Relaxed structures: PdSc on amorphous SiO2

The learned potential PET-MAD made the oxide and the electrode by melting and quenching. DFT then relaxed the atoms toward forces of 0.1 eV/Å.

A periodic stack of oxide and electrode (O68Pd31Sc30Si34), relaxed in r2SCAN:
163
Lattice="10.5 0 0 0 10.5 0 0 0 24.1606" pbc="T T T"
O 9.212 3.118 0.327
Si 6.781 5.195 0.28
Si 3.975 6.291 0.427
O 5.642 9.92 0.507
O 8.195 10.354 0.598
O 3.163 4.899 0.704
O 5.509 6.022 0.743
Si 4.316 0.349 0.795
Si 0.449 7.419 0.816
O 9.331 7.497 0.78
O 0.825 5.861 1.034
O 3.075 9.896 1.139
O 1.165 3.203 1.212
O 7.865 5.328 1.474
O 3.455 7.344 1.511
Si 10.142 2.781 1.606
Si 1.795 4.679 1.556
Si 8.474 6.756 1.941
O 1.128 8.365 1.945
O 9.948 1.211 2.028
O 4.473 1.386 2.03
Si 8.482 0.462 2.084
Si 2.72 8.651 2.1
O 7.461 1.689 2.402
O 7.233 7.681 2.385
O 9.676 3.788 2.78
O 5.693 3.464 3.138
O 9.562 6.652 3.125
O 1.935 4.702 3.179
O 8.267 9.875 3.27
Si 4.579 2.243 3.4
O 3.208 8.959 3.589
Si 6.921 2.494 3.694
Si 7.313 8.599 3.723
O 3.126 2.554 4.002
O 5.823 9 4.138
Si 9.538 3.802 4.386
O 5.751 1.553 4.461
Si 2.051 3.726 4.491
O 8.153 2.937 4.639
Si 9.408 6.801 4.743
Si 4.309 8.968 4.795
O 0.479 3.113 4.88
O 8.035 7.71 4.887
O 9.274 5.201 5.13
O 0.117 7.478 5.498
O 4.068 7.614 5.657
O 4.191 10.291 5.684
O 2.577 4.436 5.784
Sc 5.661 0.796 6.617
Sc 10.278 1.761 7.162
Si 4.061 7.314 7.319
Sc 0.461 8.202 7.272
Pd 8.671 10.066 7.338
Sc 2.812 4.6 7.708
Pd 5.698 5.673 7.696
Pd 7.803 2.138 7.98
Pd 3.754 9.54 8.072
Pd 5.257 3.094 8.174
Pd 0.099 5.449 8.376
Sc 6.594 8.425 8.354
Pd 1.15 2.836 8.976
Pd 2.338 7.297 9.044
Pd 1.049 10.4 8.964
Sc 3.436 1.46 9.102
Pd 9.125 7.939 9.143
Sc 7.988 5.412 9.253
Pd 5.918 0.311 9.46
Sc 8.729 0.286 9.769
Pd 9.283 3.292 9.969
Sc 4.716 6.019 10.05
Pd 3.369 3.677 10.479
Sc 6.393 2.814 10.575
Sc 3.885 9.142 10.603
Sc 1.125 5.314 10.656
Pd 6.7 8.002 10.979
Sc 0.526 8.611 11.065
Sc 1.261 1.437 11.468
Pd 9.173 6.706 11.586
Pd 6.666 5.283 11.775
Pd 4.167 1.242 11.894
Pd 9.026 1.503 12.034
Pd 2.873 6.973 12.037
Sc 6.378 10.425 12.208
Sc 9.094 4.184 12.492
Sc 4.223 4.065 12.898
Pd 1.414 3.892 12.974
Pd 6.672 2.936 13.34
Sc 5.34 7.101 13.389
Pd 0.111 9.947 13.41
Sc 8.415 8.274 13.571
Sc 2.78 9.402 13.65
Sc 0.634 6.556 13.744
Pd 2.53 1.594 14.143
Pd 7.898 0.619 14.27
Sc 10.392 1.994 14.405
Pd 7.758 5.449 14.408
Sc 5.06 1.242 14.803
Pd 3.077 6.524 14.918
Pd 6.068 9.089 14.935
Pd 5.238 4.539 15.286
Sc 2.486 3.939 15.491
Pd 10.272 4.476 15.463
Pd 1.18 8.736 15.79
Sc 7.684 2.945 15.891
Pd 9.35 7.186 15.864
Sc 6.725 6.709 16.399
Sc 3.918 8.501 16.369
Sc 8.364 9.916 16.44
Sc 1.92 0.575 16.528
Sc 1.048 6.465 17.079
O 7.605 1.15 17.424
O 9.694 1.899 18.528
Si 7.282 8.639 18.62
O 2.051 1.865 18.663
O 6.679 7.028 18.684
Si 8.101 1.647 18.866
O 4.766 2.487 18.996
O 7.339 3.065 19.162
O 1.588 5.942 19.201
Si 0.524 2.072 19.371
O 6.171 9.505 19.643
Si 3.349 2.204 19.699
O 5.582 4.954 19.69
Si 5.888 3.373 19.801
O 0.428 3.579 19.993
O 8.363 8.694 19.971
Si 6.488 6.228 20.103
O 7.949 0.795 20.255
O 2.941 3.66 20.318
Si 1.638 4.594 20.268
O 0.557 0.883 20.433
O 3.371 7.449 20.516
Si 1.863 6.944 20.551
O 7.917 5.687 20.655
Si 7.404 9.806 20.701
O 3.529 1.087 20.836
O 0.881 8.155 20.869
O 5.785 7.169 21.232
O 5.73 2.99 21.378
O 1.662 5.625 21.523
Si 4.367 7.739 21.775
Si 0.472 0.637 22.014
O 8.155 2.919 22.112
Si 8.638 5.897 22.097
O 9.281 7.345 22.134
O 4.237 9.333 22.082
Si 3.44 0.246 22.224
Si 10.492 8.357 22.234
O 7.171 9.607 22.311
O 9.964 9.9 22.299
O 1.871 0.039 22.513
O 9.778 4.773 22.459
O 0.128 2.096 22.624
Si 6.653 2.773 22.682
Si 9.508 3.234 22.912
O 3.884 6.893 23.071
O 7.447 5.897 23.161
O 6.545 1.328 23.296
O 3.962 1.061 23.524
O 0.913 7.959 23.508
Si 6.924 10.352 23.748
O 6.32 3.739 23.932

A periodic stack of oxide and electrode (O68Pd31Sc30Si34), relaxed in r2SCAN:
163
Lattice="10.5 0 0 0 10.5 0 0 0 25.6231" pbc="T T T"
O 5.532 5.255 0.147
O 1.885 7.395 0.15
Si 3.188 8.293 0.524
Si 5.193 3.741 0.612
O 6.618 3.026 0.899
Si 5.79 6.678 0.885
O 9.27 3.714 1.019
O 7.281 10.039 0.967
Si 0.152 4.568 1.085
O 4.339 7.344 1.149
O 1.44 3.641 1.417
O 2.977 9.454 1.617
Si 7.97 3.119 1.799
O 4.135 3.785 1.844
O 2.842 1.533 2.158
O 8.341 1.613 2.245
O 10.47 5.762 2.161
O 6.655 6.43 2.232
Si 2.707 3.137 2.293
Si 7.906 0.057 2.355
O 9.159 9.594 2.631
Si 2.608 0.046 2.748
O 7.609 4.076 3.054
O 1.06 10.34 3.079
Si 7.255 5.598 3.505
O 6.877 10.405 3.597
Si 10.259 6.335 3.665
Si 10.373 9.446 3.681
O 2.443 3.576 3.818
O 0.236 7.876 3.773
O 8.667 6.241 4.018
O 3.455 10.375 4.123
O 0.742 5.473 4.625
O 6.118 5.576 4.646
Si 2.158 4.736 4.905
O 3.404 5.781 4.915
Si 6.813 0.488 5.114
O 10.007 10.061 5.118
O 5.394 1.286 5.222
O 8.149 1.368 5.424
Si 3.957 0.557 5.501
Si 4.877 6.114 5.568
O 5.064 7.72 5.708
O 0.302 2.007 5.93
Si 9.626 0.883 5.993
O 2.905 1.532 6.23
O 6.746 9.798 6.254
O 2.071 3.988 6.364
O 4.226 9.966 6.717
Si 1.6 2.402 6.944
Si 5.474 8.772 6.931
O 4.895 5.344 6.995
O 9.41 0.386 7.506
Sc 3.139 4.844 8.139
Sc 6.449 5.266 8.434
Sc 7.581 10.318 8.36
Sc 3.752 0.787 8.539
Pd 10.471 5.983 8.688
Pd 7.223 2.683 8.898
Pd 6.186 7.972 8.979
Sc 0.026 0.312 9.248
Pd 1.756 2.423 9.284
Pd 8.991 8.255 9.268
Pd 4.495 3.212 9.696
Sc 9.77 3.688 9.653
Pd 2.349 6.798 9.685
Pd 5.864 0.598 10.252
Pd 4.907 5.929 10.442
Pd 7.815 6.123 10.634
Sc 4.306 8.762 10.677
Pd 2.174 10.286 10.768
Pd 8.538 1.388 11.093
Sc 10.456 6.836 11.121
Sc 2.345 4.611 11.245
Sc 6.808 3.513 11.261
Sc 7.51 9.085 11.365
Pd 10.099 9.641 11.588
Sc 3.783 1.643 11.802
Sc 0.543 1.847 12.218
Pd 9.385 4.213 12.197
Pd 3.101 7.124 12.395
Pd 4.662 4.115 12.628
Sc 6.17 6.529 12.813
Pd 6.402 0.994 12.975
Pd 9.117 7.7 13.304
Sc 1.375 8.854 13.317
Pd 2.291 3.356 13.877
Sc 0.393 5.322 14.016
Sc 4.843 9.564 14.04
Sc 8.87 10.349 14.006
Pd 2.446 0.618 14.093
Sc 7.879 2.986 14.306
Sc 3.446 5.752 14.554
Pd 8.378 5.668 14.751
Sc 4.722 2.424 14.935
Pd 10.409 2.407 14.931
Pd 5.816 5.005 15.023
Pd 6.936 8.113 15.189
Pd 6.625 0.584 15.796
Sc 9.685 7.75 16.095
Pd 0.62 10.37 16.1
Sc 2.486 8.453 16.243
Pd 1.733 5.465 16.537
Pd 3.816 0.367 16.551
Sc 1.928 2.44 16.717
Sc 9.674 4.435 16.757
Sc 8.889 1.063 16.898
Pd 7.09 3.337 16.865
Pd 4.438 6.813 16.9
Pd 4.141 4.01 17.119
Sc 7.045 6.063 17.166
Sc 5.67 9.112 17.284
O 9.117 6.525 17.815
Sc 5.447 1.977 18.223
Si 0.992 9.481 18.252
Sc 2.357 6.889 18.844
O 10.023 4.513 19.024
O 0.8 2.188 19.162
Si 9.731 6.147 19.278
O 10.056 9.455 19.311
O 2.029 10.299 19.405
O 0.599 6.725 19.817
Si 10.316 3.235 19.949
Si 1.495 1.057 20.194
O 8.912 2.521 20.155
O 8.456 6.228 20.292
O 6.318 2.299 20.387
Si 9.703 9.928 20.807
O 8.192 0.125 20.866
Si 7.808 1.675 20.928
O 2.569 1.994 20.991
O 3.312 7.223 20.981
O 6.156 7.296 21.056
O 0.307 0.574 21.225
O 0.509 3.58 21.387
O 2.846 4.697 21.41
Si 7.373 6.272 21.468
O 6.72 4.792 21.668
Si 2.065 3.321 21.798
Si 6.293 3.252 21.815
Si 4.756 7.618 21.775
O 9.649 8.777 21.937
Si 2.99 6.087 22.205
O 4.68 9.119 22.335
O 7.53 2.339 22.409
O 4.91 3.08 22.572
O 8.073 6.849 22.813
O 4.435 6.451 22.905
O 1.834 6.288 23.281
Si 9.07 8.066 23.267
O 2.43 3.026 23.353
O 3.852 0.821 23.535
Si 3.913 2.42 23.674
Si 4.502 9.872 23.771
O 10.272 7.518 24.171
O 8.313 9.132 24.219
O 5.939 10.063 24.441
Si 1.006 6.622 24.647
O 3.584 8.966 24.727
O 4.428 2.884 25.105
Si 7.061 9.215 25.232
O 0.447 5.244 25.266
O 6.601 7.691 25.541

A periodic stack of oxide and electrode (O68Pd31Sc30Si34), relaxed in r2SCAN:
163
Lattice="10.5 0 0 0 10.5 0 0 0 27.2463" pbc="T T T"
O 5.085 9.114 0.098
O 7.431 8.353 0.632
Si 8.957 7.925 1
O 2.794 0.267 1.116
Si 6.264 9.353 1.177
O 6.488 0.491 1.309
Si 5.509 1.795 1.301
O 9.552 6.446 1.361
O 6.148 3.297 1.644
O 0.233 4.244 2.012
O 1.719 6.388 2.134
O 0.98 1.749 2.291
Si 0.192 5.823 2.323
Si 1.87 0.401 2.43
O 3.879 4.78 2.351
O 9.063 8.648 2.442
O 0.794 9.695 2.408
O 4.369 2.055 2.5
Si 4.919 3.596 2.737
O 5.963 8.936 2.695
Si 3.075 6.065 2.982
Si 0.482 3.051 3.067
O 4.086 7.305 3.069
Si 10.004 9.553 3.357
O 9.205 0.39 3.703
Si 5.411 7.899 3.787
O 2.562 0.218 3.865
O 9.564 2.893 3.858
O 10.306 6.066 3.896
O 1.738 3.445 4.033
O 6.497 6.712 4.149
O 5.374 3.869 4.265
O 2.637 5.794 4.527
O 7.135 1.661 4.565
Si 8.781 1.661 4.596
O 10.384 8.9 4.793
O 4.487 1.252 5.083
Si 2.147 4.425 5.249
O 5.122 8.684 5.165
Si 2.99 0.649 5.368
Si 10.094 5.822 5.468
Si 5.978 1.298 5.636
O 8.495 5.603 5.688
Si 7.042 6.367 5.659
Si 5.096 4.033 5.848
O 1.896 1.666 6.005
O 0.708 4.72 6.024
O 9.229 1.644 6.126
O 3.483 4.03 6.132
O 5.934 5.337 6.334
O 7.14 7.787 6.45
Si 10.402 8.778 6.416
O 0.009 7.077 6.466
O 3.132 9.982 6.462
O 6.313 0.026 6.596
O 5.811 2.703 6.618
Si 5.814 8.853 6.683
Sc 0.345 1.452 7.161
Pd 0.1 9.63 8.443
Sc 2.934 9.809 8.366
Sc 0.711 6.949 8.56
Pd 4.675 7.857 8.554
Sc 5.966 1.972 8.678
Pd 8.26 0.661 9.414
Pd 2.92 5.993 9.566
Pd 8.511 8.371 9.737
Sc 9.152 3.134 9.81
Pd 0.732 1.322 9.9
Pd 9.333 5.833 10.059
Sc 6.164 9.368 10.145
Sc 6.292 6.031 10.233
Pd 4.172 0.919 10.254
Pd 5.302 3.595 10.631
Sc 2.535 3.121 10.79
Pd 0.648 8.434 10.923
Sc 3.358 8.086 11.269
Sc 9.606 0.126 11.612
Sc 0.99 5.813 11.601
Sc 6.691 1.653 11.786
Pd 7.936 4.277 11.774
Pd 0.09 3.278 12.035
Pd 2.064 0.061 12.063
Pd 3.774 5.559 12.06
Sc 8.581 7.425 12.23
Pd 4.931 9.997 12.486
Pd 5.945 7.394 12.585
Pd 4.021 2.147 12.894
Sc 5.93 4.566 13.282
Pd 8.33 2.061 13.745
Sc 0.986 8.447 13.762
Sc 0.79 1.649 13.865
Sc 2.559 4.284 13.998
Sc 9.488 4.654 14.112
Sc 6.939 9.558 14.092
Pd 9.526 10.094 14.355
Sc 4.02 7.129 14.587
Sc 3.362 10.434 14.562
Pd 9.158 7.418 14.916
Sc 5.744 1.93 15.172
Pd 1.058 6.213 15.438
Pd 4.908 4.595 15.662
Pd 3.068 2.484 15.87
Sc 6.895 6.646 15.878
Pd 0.45 3.408 16.043
Pd 7.705 3.837 15.999
Pd 1.17 0.505 16.196
Pd 5.171 9.393 16.27
Sc 8.931 1.346 16.352
Pd 2.584 8.491 16.366
Pd 7.919 9.273 16.619
Sc 0.023 8.712 17.026
Sc 2.703 5.138 17.067
Sc 9.544 5.411 17.102
Pd 4.774 6.85 17.358
Pd 6.406 1.135 17.527
Sc 3.75 0.733 17.576
Sc 5.938 3.91 17.9
Sc 6.381 8.968 18.722
Si 0.195 9.194 19.945
O 7.362 10.104 20.006
O 0.279 0.343 20.339
O 6.826 7.775 20.707
O 1.607 8.683 20.72
O 9.431 8.678 20.973
Si 7.877 9.097 21.131
O 2.58 6.287 21.216
O 5.132 5.705 21.338
O 4.259 8.227 21.329
Si 5.566 7.268 21.624
Si 2.65 7.879 21.598
O 0.811 2.566 21.676
Si 0.378 0.999 21.793
O 3.073 3.856 21.905
Si 3.664 5.349 21.988
Si 1.678 3.49 22.681
O 7.472 9.446 22.669
O 9.566 0.795 22.794
O 1.342 0.208 22.9
O 0.838 4.816 23.178
O 6.022 7.399 23.173
O 2.401 7.957 23.217
O 3.792 5.79 23.548
Si 6.795 8.634 23.898
Si 0.067 0.143 23.954
O 2.064 2.705 24.04
Si 3.001 6.958 24.363
O 10.265 9.155 24.484
Si 0.588 5.336 24.725
O 5.739 9.512 24.762
O 9.899 6.439 24.851
O 7.918 8.084 24.908
O 0.187 1.223 25.171
O 1.883 6.174 25.227
Si 9.485 7.968 25.274
Si 1.163 2.515 25.381
O 3.89 7.783 25.412
O 0.401 3.955 25.598
Si 4.541 9.201 25.821
O 3.415 10.379 25.819
O 2.144 2.138 26.598
O 9.738 8.259 26.855
Si 3.227 1.004 26.982
O 4.674 1.722 27.165
